Relaxed surfaces of Nb3Te (Pm-3n)

Miller indices refer to the conventional cell with roughly a = 5.3 Å. A slab's termination, or an adsorbate's site, needn't be the most stable one. Unless it was free, the lattice is the bulk crystal's, which may come from another functional.

A (110) slab with OH added as an adsorbate (HNb12OTe4), relaxed in RPBE with the first 9 atoms held:
18
Lattice="5.3125 0 0 0 7.513 0 0 0 22.293" pbc="T T F"
Te 2.656 7.482 6.144
Nb 2.656 4.624 7.207
Nb 0 6.802 7.152
Nb 1.34 1.848 8.149
Nb 3.972 1.848 8.149
Nb 0 4.723 8.808
Nb 2.656 6.51 8.96
Te 2.656 3.727 9.884
Te 0 7.483 9.909
Nb 2.637 0.958 10.902
Nb 5.307 2.73 10.9
Nb 1.295 5.588 11.631
Nb 3.969 5.656 11.613
Nb 0.504 0.762 12.693
Nb 2.533 2.933 12.696
Te 5.117 3.949 13.588
O 1.735 1.517 14.257
H 2.389 0.85 14.532

A (110) slab with OH added as an adsorbate (HNb12OTe4), relaxed in RPBE with the first 9 atoms held:
18
Lattice="5.3125 0 0 0 7.513 0 0 0 22.293" pbc="T T F"
Te 2.656 7.482 6.144
Nb 2.656 4.624 7.207
Nb 0 6.802 7.152
Nb 1.34 1.848 8.149
Nb 3.972 1.848 8.149
Nb 0 4.723 8.808
Nb 2.656 6.51 8.96
Te 2.656 3.727 9.884
Te 0 7.483 9.909
Nb 0.001 2.736 10.831
Nb 2.656 0.949 10.991
Nb 1.303 5.607 11.619
Nb 4.009 5.607 11.618
Nb 2.655 3.009 12.639
Nb 5.309 0.619 12.743
Te 5.311 3.823 13.571
O 5.307 0.614 14.692
H 5.295 7.288 15.182
